Relaxed surfaces of K2Cs2Mg3F10 (I4/mmm)

Miller indices refer to the conventional cell with roughly a = 4.1 Å, c = 29.8 Å. A slab's termination, or an adsorbate's site, needn't be the most stable one. Unless it was free, the lattice is the bulk crystal's, which may come from another functional.

A (310) slab (16 Cs, 80 F, 16 K and 24 Mg atoms), relaxed in r2SCAN+rVV10 with the first 62 atoms held:
136
Lattice="12.9262 0 0 6.4631 14.8878 0 0 0 26.721" pbc="T T F"
Mg 1.293 0 11.422
F 1.293 2.118 11.422
Cs 7.756 2.132 11.422
Mg 14.219 4.242 11.422
K 7.756 6.112 11.422
F 14.219 6.199 11.422
F 7.756 8.689 11.422
K 14.219 8.776 11.422
Mg 7.756 10.646 11.422
F 7.756 12.77 11.422
Cs 14.219 12.756 11.422
F 5.817 0 12.068
F 12.28 0 12.068
F 5.817 4.274 12.068
F 12.28 4.274 12.068
F 5.817 10.614 12.068
F 12.28 10.614 12.068
Mg 10.341 0 12.714
Cs 3.878 2.132 12.714
F 10.341 2.118 12.714
Mg 10.341 4.242 12.714
K 3.878 6.112 12.714
F 10.341 6.199 12.714
F 3.878 8.689 12.714
K 10.341 8.776 12.714
Mg 16.804 10.646 12.714
Cs 10.341 12.756 12.714
F 16.804 12.77 12.714
F 1.939 0 13.36
F 8.402 0 13.36
F 1.939 4.274 13.36
F 8.402 4.274 13.36
F 8.402 10.614 13.36
F 14.865 10.614 13.36
Mg 6.463 0 14.007
F 6.463 2.118 14.007
Cs 12.926 2.132 14.007
Mg 6.463 4.242 14.007
K 12.926 6.112 14.007
F 6.463 6.199 14.007
F 12.926 8.689 14.007
K 6.463 8.776 14.007
Mg 12.926 10.646 14.007
Cs 6.463 12.756 14.007
F 12.926 12.77 14.007
F 4.524 0 14.653
F 10.987 0 14.653
F 4.524 4.274 14.653
F 10.987 4.274 14.653
F 10.987 10.614 14.653
F 17.45 10.614 14.653
Mg 2.585 0 15.299
F 2.585 2.118 15.299
Cs 9.048 2.132 15.299
Mg 2.585 4.242 15.299
K 9.048 6.112 15.299
F 15.511 6.199 15.299
F 9.048 8.689 15.299
K 15.511 8.776 15.299
Mg 9.048 10.646 15.299
F 9.048 12.77 15.299
Cs 15.511 12.756 15.299
F 10.587 4.22 8.139
F 17.05 10.668 8.139
F 4.303 0 8.285
Cs 2.496 2.09 8.553
Cs 8.959 12.797 8.553
F 8.987 1.842 8.7
F 15.45 13.046 8.7
Mg 8.949 4.259 8.995
Mg 15.413 10.629 8.995
Mg 8.708 0 9.085
F 8.927 6.188 9.131
K 15.456 6.221 9.102
K 8.993 8.667 9.102
F 15.39 8.7 9.131
F 7.049 4.156 9.425
F 13.513 10.732 9.425
F 0.759 0 9.545
F 6.914 0 9.538
F 13.695 4.328 9.545
F 7.232 10.56 9.545
Cs 11.721 2.151 9.787
Cs 18.184 12.737 9.787
Mg 5.053 0 10.028
F 5.067 2.214 10.017
K 11.6 5.976 9.955
F 5.04 6.078 9.991
F 11.503 8.81 9.991
K 5.137 8.911 9.955
F 11.53 12.674 10.017
Mg 5.238 4.167 10.237
Mg 11.701 10.72 10.237
F 3.265 4.221 10.687
F 9.728 10.667 10.687
F 3.209 0 10.794
F 9.719 0 10.768
F 9.673 4.182 10.833
F 16.137 10.706 10.833
F 7.121 0 15.948
F 7.083 4.198 15.929
F 13.582 4.238 15.881
F 7.119 10.65 15.881
F 13.546 10.69 15.929
F 0.588 0 16.106
F 11.723 6.287 16.362
F 5.26 8.601 16.362
Mg 11.56 0 16.491
K 5.093 6.061 16.54
K 11.556 8.827 16.54
Mg 11.683 4.303 16.619
Mg 5.22 10.585 16.619
F 11.668 1.992 16.715
F 18.131 12.896 16.715
Cs 5.049 2.05 16.973
Cs 11.512 12.838 16.973
F 3.076 0 17.159
F 3.149 4.329 17.183
F 9.769 4.351 17.151
F 16.232 10.536 17.151
F 9.612 10.559 17.183
F 9.753 0 17.359
Mg 7.994 4.083 17.654
K 14.065 6.22 17.696
K 7.602 8.668 17.696
Mg 14.457 10.805 17.654
Mg 7.869 0 17.797
F 7.86 2.207 17.989
F 14.323 12.681 17.989
Cs 1.312 2.218 18.147
F 7.307 5.744 18.128
F 13.77 9.144 18.128
Cs 7.775 12.67 18.147
F 12.478 4.378 18.348
F 6.015 10.509 18.348
F 6.272 0 18.705
